Relaxed structures from a DFT study of an adlayer of atomic Mo on Mo(110)

They can include metastable forms and reference structures, such as a clean host or a free molecule. Learned potentials proposed many of the starting structures, and made any amorphous part.

A slab (Mo74), relaxed in rev-vdW-DF2 with the first 32 atoms held:
74
Lattice="10.9074 0 0 -3.6358 10.2836 0 0 0 22.5" pbc="T T F"
Mo 0 0 6
Mo 2.727 0 6
Mo 5.454 0 6
Mo 8.181 0 6
Mo -0.909 2.571 6
Mo 1.818 2.571 6
Mo 4.545 2.571 6
Mo 7.272 2.571 6
Mo -1.818 5.142 6
Mo 0.909 5.142 6
Mo 3.636 5.142 6
Mo 6.363 5.142 6
Mo -2.727 7.713 6
Mo 0 7.713 6
Mo 2.727 7.713 6
Mo 5.454 7.713 6
Mo 0.909 1.285 8.226
Mo 3.636 1.285 8.226
Mo 6.363 1.285 8.226
Mo 9.089 1.285 8.226
Mo 0 3.856 8.226
Mo 2.727 3.856 8.226
Mo 5.454 3.856 8.226
Mo 8.181 3.856 8.226
Mo -0.909 6.427 8.226
Mo 1.818 6.427 8.226
Mo 4.545 6.427 8.226
Mo 7.272 6.427 8.226
Mo -1.818 8.998 8.226
Mo 0.909 8.998 8.226
Mo 3.636 8.998 8.226
Mo 6.363 8.998 8.226
Mo 8.175 0.003 10.425
Mo -0.903 2.568 10.425
Mo 1.836 2.573 10.449
Mo 4.558 2.59 10.45
Mo 0.924 5.14 10.441
Mo 2.712 7.715 10.441
Mo -0.922 10.264 10.45
Mo 1.799 10.282 10.448
Mo 7.275 2.598 10.452
Mo -1.808 5.145 10.468
Mo 3.652 5.157 10.476
Mo 6.38 5.158 10.481
Mo -0.016 7.698 10.476
Mo 5.443 7.71 10.468
Mo 8.163 7.697 10.481
Mo 7.268 10.257 10.452
Mo 9.09 1.285 12.635
Mo -0.019 3.856 12.642
Mo 7.272 6.427 12.631
Mo 3.655 8.999 12.642
Mo 0.906 1.299 12.677
Mo 3.636 1.285 12.701
Mo 6.366 1.272 12.677
Mo 2.75 3.896 12.731
Mo 5.441 3.872 12.723
Mo 8.162 3.86 12.711
Mo -0.934 6.426 12.696
Mo 1.818 6.427 12.7
Mo 4.571 6.428 12.696
Mo -1.804 8.983 12.724
Mo 0.886 8.959 12.731
Mo 6.382 8.995 12.712
Mo 0.711 5.127 14.573
Mo 2.927 7.727 14.573
Mo 2.708 0.087 14.739
Mo 4.565 2.483 14.739
Mo 8.138 0.059 14.757
Mo 10.849 0.106 14.762
Mo -0.864 2.511 14.757
Mo 7.331 2.464 14.762
Mo 1.826 2.594 14.754
Mo 1.812 10.26 14.754

A slab (Mo74), relaxed in rev-vdW-DF2 with the first 32 atoms held:
74
Lattice="10.9074 0 0 -3.6358 10.2836 0 0 0 22.5" pbc="T T F"
Mo 0 0 6
Mo 2.727 0 6
Mo 5.454 0 6
Mo 8.181 0 6
Mo -0.909 2.571 6
Mo 1.818 2.571 6
Mo 4.545 2.571 6
Mo 7.272 2.571 6
Mo -1.818 5.142 6
Mo 0.909 5.142 6
Mo 3.636 5.142 6
Mo 6.363 5.142 6
Mo -2.727 7.713 6
Mo 0 7.713 6
Mo 2.727 7.713 6
Mo 5.454 7.713 6
Mo 0.909 1.285 8.226
Mo 3.636 1.285 8.226
Mo 6.363 1.285 8.226
Mo 9.089 1.285 8.226
Mo 0 3.856 8.226
Mo 2.727 3.856 8.226
Mo 5.454 3.856 8.226
Mo 8.181 3.856 8.226
Mo -0.909 6.427 8.226
Mo 1.818 6.427 8.226
Mo 4.545 6.427 8.226
Mo 7.272 6.427 8.226
Mo -1.818 8.998 8.226
Mo 0.909 8.998 8.226
Mo 3.636 8.998 8.226
Mo 6.363 8.998 8.226
Mo 0.006 0 10.416
Mo 2.732 0.007 10.444
Mo 8.174 -0.001 10.415
Mo 7.295 2.581 10.446
Mo 8.157 7.702 10.446
Mo 1.813 10.276 10.444
Mo -0.89 2.591 10.454
Mo 1.84 2.59 10.46
Mo 4.564 2.58 10.478
Mo 0.917 5.14 10.465
Mo 3.628 5.144 10.465
Mo 6.358 5.128 10.486
Mo -1.814 5.156 10.486
Mo -0.019 7.704 10.478
Mo 2.705 7.693 10.46
Mo 5.434 7.692 10.454
Mo 9.125 1.288 12.648
Mo 5.457 3.887 12.649
Mo -0.912 6.397 12.649
Mo 6.328 8.995 12.649
Mo 0.928 1.295 12.668
Mo 3.665 1.305 12.699
Mo 6.362 1.298 12.707
Mo 2.736 3.844 12.679
Mo -0.004 3.888 12.697
Mo 8.189 3.878 12.728
Mo 1.809 6.439 12.679
Mo 4.548 6.395 12.697
Mo 7.263 6.405 12.727
Mo -1.817 8.986 12.707
Mo 0.88 8.979 12.699
Mo 3.617 8.988 12.668
Mo 2.726 0.044 14.723
Mo 1.825 2.446 14.689
Mo 7.35 2.482 14.705
Mo 9.979 2.471 14.71
Mo 2.719 7.838 14.689
Mo 5.474 7.811 14.71
Mo 8.103 7.802 14.705
Mo 1.819 10.239 14.722
Mo 8.21 0.011 14.775
Mo 7.242 10.271 14.777

A slab (Mo76), relaxed in rev-vdW-DF2 with the first 32 atoms held:
76
Lattice="10.9074 0 0 -3.6358 10.2836 0 0 0 22.5" pbc="T T F"
Mo 0 0 6
Mo 2.727 0 6
Mo 5.454 0 6
Mo 8.181 0 6
Mo -0.909 2.571 6
Mo 1.818 2.571 6
Mo 4.545 2.571 6
Mo 7.272 2.571 6
Mo -1.818 5.142 6
Mo 0.909 5.142 6
Mo 3.636 5.142 6
Mo 6.363 5.142 6
Mo -2.727 7.713 6
Mo 0 7.713 6
Mo 2.727 7.713 6
Mo 5.454 7.713 6
Mo 0.909 1.285 8.226
Mo 3.636 1.285 8.226
Mo 6.363 1.285 8.226
Mo 9.089 1.285 8.226
Mo 0 3.856 8.226
Mo 2.727 3.856 8.226
Mo 5.454 3.856 8.226
Mo 8.181 3.856 8.226
Mo -0.909 6.427 8.226
Mo 1.818 6.427 8.226
Mo 4.545 6.427 8.226
Mo 7.272 6.427 8.226
Mo -1.818 8.998 8.226
Mo 0.909 8.998 8.226
Mo 3.636 8.998 8.226
Mo 6.363 8.998 8.226
Mo 2.723 0.002 10.446
Mo 10.898 0.007 10.435
Mo 4.548 2.569 10.446
Mo 7.281 2.564 10.435
Mo 6.365 5.139 10.446
Mo 8.177 7.716 10.446
Mo -0.897 2.588 10.454
Mo 1.821 2.596 10.463
Mo 3.645 5.135 10.457
Mo -1.796 5.154 10.463
Mo 0.922 5.161 10.491
Mo -0.01 7.72 10.457
Mo 2.713 7.694 10.491
Mo 5.431 7.701 10.463
Mo 1.814 10.258 10.463
Mo 4.532 10.266 10.454
Mo 3.635 1.286 12.648
Mo 1.817 6.427 12.628
Mo 7.271 6.428 12.648
Mo 0.922 1.292 12.676
Mo 6.348 1.279 12.676
Mo 9.089 1.286 12.701
Mo 2.729 3.865 12.705
Mo 5.451 3.858 12.679
Mo 8.181 3.872 12.676
Mo -0.903 6.433 12.705
Mo 4.538 6.422 12.705
Mo -1.816 8.997 12.679
Mo 0.906 8.991 12.705
Mo 6.361 8.983 12.676
Mo 0.013 3.876 12.751
Mo 3.621 8.979 12.751
Mo 8.202 0.032 14.767
Mo 2.648 0.059 14.793
Mo 5.397 0.116 14.762
Mo 1.873 2.455 14.761
Mo 4.623 2.513 14.793
Mo 9.976 2.54 14.767
Mo 7.25 2.586 14.814
Mo 6.443 5.088 14.793
Mo 8.961 5.156 14.761
Mo 5.581 7.699 14.762
Mo 8.099 7.768 14.793
Mo -3.615 10.269 14.814

A slab (Mo76), relaxed in rev-vdW-DF2 with the first 32 atoms held:
76
Lattice="10.9074 0 0 -3.6358 10.2836 0 0 0 22.5" pbc="T T F"
Mo 0 0 6
Mo 2.727 0 6
Mo 5.454 0 6
Mo 8.181 0 6
Mo -0.909 2.571 6
Mo 1.818 2.571 6
Mo 4.545 2.571 6
Mo 7.272 2.571 6
Mo -1.818 5.142 6
Mo 0.909 5.142 6
Mo 3.636 5.142 6
Mo 6.363 5.142 6
Mo -2.727 7.713 6
Mo 0 7.713 6
Mo 2.727 7.713 6
Mo 5.454 7.713 6
Mo 0.909 1.285 8.226
Mo 3.636 1.285 8.226
Mo 6.363 1.285 8.226
Mo 9.089 1.285 8.226
Mo 0 3.856 8.226
Mo 2.727 3.856 8.226
Mo 5.454 3.856 8.226
Mo 8.181 3.856 8.226
Mo -0.909 6.427 8.226
Mo 1.818 6.427 8.226
Mo 4.545 6.427 8.226
Mo 7.272 6.427 8.226
Mo -1.818 8.998 8.226
Mo 0.909 8.998 8.226
Mo 3.636 8.998 8.226
Mo 6.363 8.998 8.226
Mo 5.445 0.003 10.443
Mo -0.9 2.567 10.443
Mo 1.836 2.58 10.448
Mo -1.811 5.13 10.436
Mo 2.72 7.725 10.436
Mo -0.927 10.275 10.448
Mo 4.555 2.593 10.456
Mo 7.274 2.583 10.451
Mo 0.919 5.148 10.451
Mo 3.657 5.16 10.485
Mo 6.379 5.15 10.481
Mo -0.01 7.706 10.451
Mo 5.438 7.704 10.481
Mo 8.16 7.695 10.485
Mo 4.543 10.272 10.451
Mo 7.261 10.262 10.456
Mo 0.014 3.852 12.645
Mo 4.558 6.426 12.649
Mo 7.259 6.429 12.649
Mo 0.895 9.002 12.645
Mo 0.894 1.294 12.702
Mo 3.651 1.277 12.702
Mo 6.367 1.282 12.657
Mo 9.085 1.289 12.657
Mo 2.738 3.882 12.724
Mo 5.445 3.867 12.727
Mo 8.177 3.856 12.694
Mo -0.921 6.439 12.691
Mo 1.831 6.416 12.691
Mo -1.829 8.972 12.724
Mo 3.639 8.999 12.694
Mo 6.371 8.988 12.727
Mo 0.003 0.085 14.733
Mo 4.542 2.486 14.733
Mo 8.127 0.084 14.785
Mo 7.326 2.487 14.785
Mo 1.782 2.585 14.755
Mo 9.979 2.606 14.823
Mo -1.631 5.041 14.79
Mo 0.832 5.143 14.798
Mo 0.077 7.712 14.798
Mo 2.54 7.813 14.79
Mo 1.837 10.248 14.823
Mo -0.873 10.27 14.755

A slab (Mo76), relaxed in rev-vdW-DF2 with the first 32 atoms held:
76
Lattice="10.9074 0 0 -3.6358 10.2836 0 0 0 22.5" pbc="T T F"
Mo 0 0 6
Mo 2.727 0 6
Mo 5.454 0 6
Mo 8.181 0 6
Mo -0.909 2.571 6
Mo 1.818 2.571 6
Mo 4.545 2.571 6
Mo 7.272 2.571 6
Mo -1.818 5.142 6
Mo 0.909 5.142 6
Mo 3.636 5.142 6
Mo 6.363 5.142 6
Mo -2.727 7.713 6
Mo 0 7.713 6
Mo 2.727 7.713 6
Mo 5.454 7.713 6
Mo 0.909 1.285 8.226
Mo 3.636 1.285 8.226
Mo 6.363 1.285 8.226
Mo 9.089 1.285 8.226
Mo 0 3.856 8.226
Mo 2.727 3.856 8.226
Mo 5.454 3.856 8.226
Mo 8.181 3.856 8.226
Mo -0.909 6.427 8.226
Mo 1.818 6.427 8.226
Mo 4.545 6.427 8.226
Mo 7.272 6.427 8.226
Mo -1.818 8.998 8.226
Mo 0.909 8.998 8.226
Mo 3.636 8.998 8.226
Mo 6.363 8.998 8.226
Mo -2.727 7.713 10.42
Mo 0 7.713 10.42
Mo 2.727 7.713 10.42
Mo 5.454 7.713 10.42
Mo 0.019 0.017 10.465
Mo 2.746 0.017 10.465
Mo 5.472 0.017 10.465
Mo 8.199 0.017 10.465
Mo -0.909 2.571 10.466
Mo 1.818 2.571 10.466
Mo 4.545 2.571 10.466
Mo 7.272 2.571 10.466
Mo 0.89 5.125 10.465
Mo 3.617 5.125 10.465
Mo 6.344 5.125 10.465
Mo 9.071 5.125 10.465
Mo 0.903 1.322 12.704
Mo 3.63 1.321 12.704
Mo 6.357 1.322 12.704
Mo 9.084 1.321 12.704
Mo 0.006 3.821 12.704
Mo 2.733 3.821 12.704
Mo 5.46 3.821 12.704
Mo 8.187 3.821 12.704
Mo -0.935 6.422 12.68
Mo 1.792 6.422 12.68
Mo 4.519 6.422 12.68
Mo 7.246 6.422 12.68
Mo -1.792 9.004 12.68
Mo 0.934 9.004 12.68
Mo 3.661 9.004 12.68
Mo 6.388 9.004 12.68
Mo -1.777 5.227 14.729
Mo 0.951 5.229 14.729
Mo 3.677 5.227 14.729
Mo 6.404 5.228 14.729
Mo -0.95 10.199 14.729
Mo 1.777 10.198 14.729
Mo 4.504 10.199 14.729
Mo 7.231 10.198 14.729
Mo -2.727 7.713 14.793
Mo -0.001 7.713 14.792
Mo 2.727 7.713 14.792
Mo 5.453 7.713 14.793

A slab (Mo76), relaxed in rev-vdW-DF2 with the first 32 atoms held:
76
Lattice="10.9074 0 0 -3.6358 10.2836 0 0 0 22.5" pbc="T T F"
Mo 0 0 6
Mo 2.727 0 6
Mo 5.454 0 6
Mo 8.181 0 6
Mo -0.909 2.571 6
Mo 1.818 2.571 6
Mo 4.545 2.571 6
Mo 7.272 2.571 6
Mo -1.818 5.142 6
Mo 0.909 5.142 6
Mo 3.636 5.142 6
Mo 6.363 5.142 6
Mo -2.727 7.713 6
Mo 0 7.713 6
Mo 2.727 7.713 6
Mo 5.454 7.713 6
Mo 0.909 1.285 8.226
Mo 3.636 1.285 8.226
Mo 6.363 1.285 8.226
Mo 9.089 1.285 8.226
Mo 0 3.856 8.226
Mo 2.727 3.856 8.226
Mo 5.454 3.856 8.226
Mo 8.181 3.856 8.226
Mo -0.909 6.427 8.226
Mo 1.818 6.427 8.226
Mo 4.545 6.427 8.226
Mo 7.272 6.427 8.226
Mo -1.818 8.998 8.226
Mo 0.909 8.998 8.226
Mo 3.636 8.998 8.226
Mo 6.363 8.998 8.226
Mo -0.902 2.564 10.427
Mo 7.279 2.563 10.436
Mo -1.817 5.144 10.439
Mo 0.002 7.725 10.446
Mo 8.173 7.713 10.433
Mo 2.727 0.014 10.465
Mo 1.823 2.59 10.455
Mo 4.545 2.582 10.461
Mo 6.362 5.124 10.458
Mo 0.926 5.159 10.468
Mo 3.641 5.158 10.48
Mo 2.72 7.713 10.457
Mo 5.448 7.693 10.482
Mo 1.818 10.281 10.456
Mo 4.534 10.263 10.468
Mo 7.258 10.269 10.453
Mo 4.522 6.428 12.65
Mo 0.895 1.297 12.71
Mo 3.647 1.316 12.699
Mo 6.318 1.312 12.685
Mo 9.059 1.267 12.689
Mo 2.755 3.846 12.725
Mo 8.194 3.837 12.659
Mo -0.008 3.874 12.685
Mo 5.435 3.866 12.694
Mo -0.915 6.446 12.66
Mo 1.832 6.417 12.701
Mo 7.266 6.426 12.709
Mo -1.808 9.014 12.675
Mo 0.95 8.984 12.703
Mo 3.647 8.965 12.712
Mo 6.371 8.963 12.729
Mo 5.45 0.045 14.683
Mo 8.178 0.067 14.737
Mo 7.312 2.62 14.748
Mo 0.819 5.099 14.727
Mo 6.461 5.116 14.707
Mo 0.011 0.005 14.763
Mo 1.743 2.527 14.755
Mo 9.973 2.59 14.8
Mo 9.08 5.139 14.802
Mo -2.625 7.688 14.821
Mo -0.102 7.737 14.784
Mo -0.894 10.265 14.765

A slab (Mo78), relaxed in rev-vdW-DF2 with the first 32 atoms held:
78
Lattice="10.9074 0 0 -3.6358 10.2836 0 0 0 22.5" pbc="T T F"
Mo 0 0 6
Mo 2.727 0 6
Mo 5.454 0 6
Mo 8.181 0 6
Mo -0.909 2.571 6
Mo 1.818 2.571 6
Mo 4.545 2.571 6
Mo 7.272 2.571 6
Mo -1.818 5.142 6
Mo 0.909 5.142 6
Mo 3.636 5.142 6
Mo 6.363 5.142 6
Mo -2.727 7.713 6
Mo 0 7.713 6
Mo 2.727 7.713 6
Mo 5.454 7.713 6
Mo 0.909 1.285 8.226
Mo 3.636 1.285 8.226
Mo 6.363 1.285 8.226
Mo 9.089 1.285 8.226
Mo 0 3.856 8.226
Mo 2.727 3.856 8.226
Mo 5.454 3.856 8.226
Mo 8.181 3.856 8.226
Mo -0.909 6.427 8.226
Mo 1.818 6.427 8.226
Mo 4.545 6.427 8.226
Mo 7.272 6.427 8.226
Mo -1.818 8.998 8.226
Mo 0.909 8.998 8.226
Mo 3.636 8.998 8.226
Mo 6.363 8.998 8.226
Mo 1.815 2.567 10.45
Mo 4.548 2.575 10.45
Mo -2.724 7.709 10.446
Mo 0.003 7.712 10.437
Mo 2.724 7.713 10.437
Mo 5.451 7.716 10.446
Mo 0.002 0.003 10.453
Mo 2.732 0.003 10.452
Mo 5.468 0.011 10.47
Mo 8.19 0.013 10.474
Mo -0.909 2.569 10.47
Mo 7.271 2.573 10.47
Mo 0.895 5.131 10.47
Mo 3.631 5.139 10.452
Mo 6.361 5.139 10.453
Mo 9.08 5.129 10.474
Mo 0.891 1.298 12.7
Mo 3.631 1.295 12.673
Mo 6.362 1.313 12.721
Mo 9.074 1.301 12.71
Mo 0.001 3.829 12.721
Mo 2.732 3.847 12.673
Mo 5.472 3.844 12.7
Mo 8.196 3.841 12.71
Mo -0.932 6.43 12.71
Mo 1.814 6.417 12.699
Mo 4.54 6.426 12.671
Mo 7.26 6.431 12.685
Mo -1.813 8.999 12.671
Mo 0.912 9.009 12.699
Mo 3.659 8.995 12.71
Mo 6.374 8.994 12.685
Mo 2.682 0.012 14.822
Mo 1.924 2.53 14.818
Mo 4.439 2.612 14.818
Mo 3.681 5.13 14.822
Mo -1.789 5.216 14.752
Mo 0.954 5.168 14.771
Mo 6.354 5.208 14.774
Mo -2.735 7.736 14.816
Mo -0.008 7.74 14.813
Mo 2.735 7.685 14.813
Mo 5.462 7.689 14.816
Mo 4.516 10.209 14.752
Mo 7.281 10.217 14.775
Mo 1.773 10.257 14.771

A slab (Mo78), relaxed in rev-vdW-DF2 with the first 32 atoms held:
78
Lattice="10.9074 0 0 -3.6358 10.2836 0 0 0 22.5" pbc="T T F"
Mo 0 0 6
Mo 2.727 0 6
Mo 5.454 0 6
Mo 8.181 0 6
Mo -0.909 2.571 6
Mo 1.818 2.571 6
Mo 4.545 2.571 6
Mo 7.272 2.571 6
Mo -1.818 5.142 6
Mo 0.909 5.142 6
Mo 3.636 5.142 6
Mo 6.363 5.142 6
Mo -2.727 7.713 6
Mo 0 7.713 6
Mo 2.727 7.713 6
Mo 5.454 7.713 6
Mo 0.909 1.285 8.226
Mo 3.636 1.285 8.226
Mo 6.363 1.285 8.226
Mo 9.089 1.285 8.226
Mo 0 3.856 8.226
Mo 2.727 3.856 8.226
Mo 5.454 3.856 8.226
Mo 8.181 3.856 8.226
Mo -0.909 6.427 8.226
Mo 1.818 6.427 8.226
Mo 4.545 6.427 8.226
Mo 7.272 6.427 8.226
Mo -1.818 8.998 8.226
Mo 0.909 8.998 8.226
Mo 3.636 8.998 8.226
Mo 6.363 8.998 8.226
Mo 0 0 10.439
Mo 3.636 5.141 10.439
Mo 2.727 0 10.454
Mo 5.454 0 10.452
Mo 8.181 -0.001 10.454
Mo -0.909 2.57 10.454
Mo 1.818 2.571 10.456
Mo 4.545 2.571 10.454
Mo 7.272 2.571 10.495
Mo -1.818 5.141 10.452
Mo 0.909 5.141 10.454
Mo 6.363 5.141 10.454
Mo -2.727 7.712 10.454
Mo 0 7.712 10.495
Mo 2.727 7.712 10.454
Mo 5.454 7.712 10.456
Mo 0.913 1.29 12.672
Mo 3.661 1.267 12.703
Mo 6.365 1.287 12.711
Mo 9.114 1.268 12.701
Mo -0.024 3.873 12.703
Mo 2.724 3.85 12.672
Mo 5.43 3.873 12.701
Mo 8.179 3.853 12.712
Mo -0.907 6.429 12.711
Mo 1.842 6.41 12.701
Mo 4.549 6.432 12.672
Mo 7.297 6.409 12.703
Mo -1.842 9.014 12.701
Mo 0.908 8.995 12.712
Mo 3.612 9.015 12.703
Mo 6.359 8.992 12.672
Mo 2.67 0.022 14.777
Mo -0.868 2.523 14.777
Mo 1.819 2.57 14.822
Mo 4.504 2.617 14.778
Mo 7.272 2.57 14.752
Mo 0.968 5.118 14.778
Mo 3.636 5.141 14.832
Mo 6.305 5.163 14.777
Mo 0.001 7.712 14.752
Mo 2.768 7.665 14.777
Mo 5.455 7.712 14.822
Mo 8.14 7.759 14.778
Mo -3.635 10.283 14.832
Mo 4.603 10.26 14.778

A slab (Mo78), relaxed in rev-vdW-DF2 with the first 32 atoms held:
78
Lattice="10.9074 0 0 -3.6358 10.2836 0 0 0 22.5" pbc="T T F"
Mo 0 0 6
Mo 2.727 0 6
Mo 5.454 0 6
Mo 8.181 0 6
Mo -0.909 2.571 6
Mo 1.818 2.571 6
Mo 4.545 2.571 6
Mo 7.272 2.571 6
Mo -1.818 5.142 6
Mo 0.909 5.142 6
Mo 3.636 5.142 6
Mo 6.363 5.142 6
Mo -2.727 7.713 6
Mo 0 7.713 6
Mo 2.727 7.713 6
Mo 5.454 7.713 6
Mo 0.909 1.285 8.226
Mo 3.636 1.285 8.226
Mo 6.363 1.285 8.226
Mo 9.089 1.285 8.226
Mo 0 3.856 8.226
Mo 2.727 3.856 8.226
Mo 5.454 3.856 8.226
Mo 8.181 3.856 8.226
Mo -0.909 6.427 8.226
Mo 1.818 6.427 8.226
Mo 4.545 6.427 8.226
Mo 7.272 6.427 8.226
Mo -1.818 8.998 8.226
Mo 0.909 8.998 8.226
Mo 3.636 8.998 8.226
Mo 6.363 8.998 8.226
Mo 2.725 0.003 10.446
Mo 4.542 2.571 10.446
Mo 6.366 5.141 10.447
Mo -2.725 7.71 10.447
Mo 5.448 7.717 10.448
Mo 1.824 10.279 10.448
Mo 0.004 0.008 10.46
Mo 8.188 0.011 10.462
Mo -0.901 2.582 10.488
Mo 1.826 2.565 10.451
Mo 7.277 2.576 10.46
Mo 0.901 5.13 10.489
Mo 3.63 5.136 10.46
Mo 9.081 5.148 10.452
Mo -0.003 7.706 10.46
Mo 2.719 7.702 10.462
Mo 0.898 1.295 12.711
Mo 3.645 1.279 12.666
Mo 6.356 1.296 12.687
Mo 9.097 1.295 12.724
Mo 8.193 3.849 12.713
Mo 0 3.856 12.683
Mo 2.715 3.863 12.711
Mo 5.454 3.856 12.677
Mo -0.898 6.419 12.713
Mo 1.811 6.418 12.724
Mo 4.552 6.417 12.688
Mo 7.262 6.434 12.666
Mo -1.818 8.999 12.677
Mo 0.897 9.002 12.687
Mo 3.636 8.998 12.716
Mo 6.375 8.995 12.688
Mo 2.727 0.017 14.836
Mo 5.411 0.03 14.794
Mo 1.931 2.487 14.754
Mo 4.532 2.567 14.835
Mo 7.21 2.563 14.771
Mo 3.699 5.149 14.771
Mo 6.377 5.149 14.837
Mo 8.974 5.223 14.756
Mo 2.737 7.728 14.789
Mo 5.497 7.682 14.795
Mo 8.18 7.699 14.837
Mo -0.014 7.773 14.771
Mo 7.285 10.222 14.772
Mo 4.534 10.268 14.789

A slab (Mo78), relaxed in rev-vdW-DF2 with the first 32 atoms held:
78
Lattice="10.9074 0 0 -3.6358 10.2836 0 0 0 22.5" pbc="T T F"
Mo 0 0 6
Mo 2.727 0 6
Mo 5.454 0 6
Mo 8.181 0 6
Mo -0.909 2.571 6
Mo 1.818 2.571 6
Mo 4.545 2.571 6
Mo 7.272 2.571 6
Mo -1.818 5.142 6
Mo 0.909 5.142 6
Mo 3.636 5.142 6
Mo 6.363 5.142 6
Mo -2.727 7.713 6
Mo 0 7.713 6
Mo 2.727 7.713 6
Mo 5.454 7.713 6
Mo 0.909 1.285 8.226
Mo 3.636 1.285 8.226
Mo 6.363 1.285 8.226
Mo 9.089 1.285 8.226
Mo 0 3.856 8.226
Mo 2.727 3.856 8.226
Mo 5.454 3.856 8.226
Mo 8.181 3.856 8.226
Mo -0.909 6.427 8.226
Mo 1.818 6.427 8.226
Mo 4.545 6.427 8.226
Mo 7.272 6.427 8.226
Mo -1.818 8.998 8.226
Mo 0.909 8.998 8.226
Mo 3.636 8.998 8.226
Mo 6.363 8.998 8.226
Mo 1.819 2.57 10.44
Mo 9.995 2.566 10.448
Mo 0.912 5.147 10.448
Mo 9.088 5.143 10.44
Mo 2.722 0.003 10.45
Mo 4.541 2.575 10.45
Mo 7.268 2.561 10.468
Mo 6.367 5.138 10.45
Mo 3.64 5.152 10.468
Mo -2.722 7.71 10.45
Mo 0.008 7.72 10.468
Mo 2.729 7.716 10.458
Mo 5.45 7.715 10.475
Mo 1.822 10.281 10.475
Mo 4.542 10.28 10.458
Mo 7.263 10.277 10.468
Mo 0.908 1.28 12.695
Mo 3.655 1.272 12.697
Mo 6.35 1.285 12.698
Mo 9.084 1.277 12.711
Mo 0 3.856 12.68
Mo 2.732 3.859 12.695
Mo 5.454 3.856 12.691
Mo 8.176 3.854 12.695
Mo -0.908 6.433 12.695
Mo 1.824 6.436 12.711
Mo 4.557 6.428 12.698
Mo 7.252 6.441 12.697
Mo -1.818 8.998 12.691
Mo 0.906 9.01 12.698
Mo 3.636 8.998 12.719
Mo 6.366 8.986 12.698
Mo 8.219 0.054 14.709
Mo 2.688 7.659 14.709
Mo 0.047 0.002 14.786
Mo 2.723 0 14.777
Mo -0.888 2.6 14.804
Mo 1.804 2.581 14.834
Mo 4.544 2.574 14.777
Mo 7.258 2.616 14.786
Mo -1.804 5.132 14.834
Mo 0.888 5.112 14.804
Mo 3.649 5.097 14.786
Mo 6.364 5.138 14.777
Mo -2.723 7.713 14.777
Mo -0.047 7.71 14.786

A slab (Mo80), relaxed in rev-vdW-DF2 with the first 32 atoms held:
80
Lattice="10.9074 0 0 -3.6358 10.2836 0 0 0 22.5" pbc="T T F"
Mo 0 0 6
Mo 2.727 0 6
Mo 5.454 0 6
Mo 8.181 0 6
Mo -0.909 2.571 6
Mo 1.818 2.571 6
Mo 4.545 2.571 6
Mo 7.272 2.571 6
Mo -1.818 5.142 6
Mo 0.909 5.142 6
Mo 3.636 5.142 6
Mo 6.363 5.142 6
Mo -2.727 7.713 6
Mo 0 7.713 6
Mo 2.727 7.713 6
Mo 5.454 7.713 6
Mo 0.909 1.285 8.226
Mo 3.636 1.285 8.226
Mo 6.363 1.285 8.226
Mo 9.089 1.285 8.226
Mo 0 3.856 8.226
Mo 2.727 3.856 8.226
Mo 5.454 3.856 8.226
Mo 8.181 3.856 8.226
Mo -0.909 6.427 8.226
Mo 1.818 6.427 8.226
Mo 4.545 6.427 8.226
Mo 7.272 6.427 8.226
Mo -1.818 8.998 8.226
Mo 0.909 8.998 8.226
Mo 3.636 8.998 8.226
Mo 6.363 8.998 8.226
Mo 0.001 0 10.458
Mo 2.728 -0.001 10.459
Mo 5.455 0 10.459
Mo 8.181 0 10.459
Mo -0.908 2.571 10.459
Mo 1.819 2.571 10.459
Mo 4.546 2.571 10.459
Mo 7.273 2.571 10.458
Mo -1.818 5.142 10.458
Mo 0.91 5.141 10.459
Mo 3.637 5.142 10.459
Mo 6.363 5.142 10.459
Mo -2.726 7.713 10.459
Mo 0.001 7.712 10.459
Mo 2.728 7.713 10.459
Mo 5.454 7.713 10.459
Mo 0.908 1.286 12.7
Mo 3.636 1.286 12.701
Mo 6.362 1.286 12.701
Mo 9.089 1.286 12.701
Mo 0 3.857 12.701
Mo 2.727 3.857 12.701
Mo 5.453 3.857 12.701
Mo 8.18 3.857 12.7
Mo -0.909 6.428 12.701
Mo 1.818 6.428 12.701
Mo 4.544 6.428 12.701
Mo 7.271 6.428 12.701
Mo -1.818 8.999 12.701
Mo 0.909 8.999 12.701
Mo 3.636 8.999 12.701
Mo 6.362 8.999 12.701
Mo 0.001 0.001 14.83
Mo 2.726 0.001 14.829
Mo 5.454 0.001 14.83
Mo 8.179 0 14.829
Mo -0.909 2.573 14.828
Mo 1.819 2.572 14.829
Mo 4.546 2.571 14.829
Mo 7.273 2.571 14.83
Mo 0.911 5.144 14.829
Mo 3.636 5.143 14.829
Mo 6.363 5.142 14.829
Mo 9.088 5.144 14.829
Mo -2.727 7.715 14.829
Mo 0.001 7.713 14.829
Mo 2.727 7.712 14.83
Mo 5.454 7.714 14.829
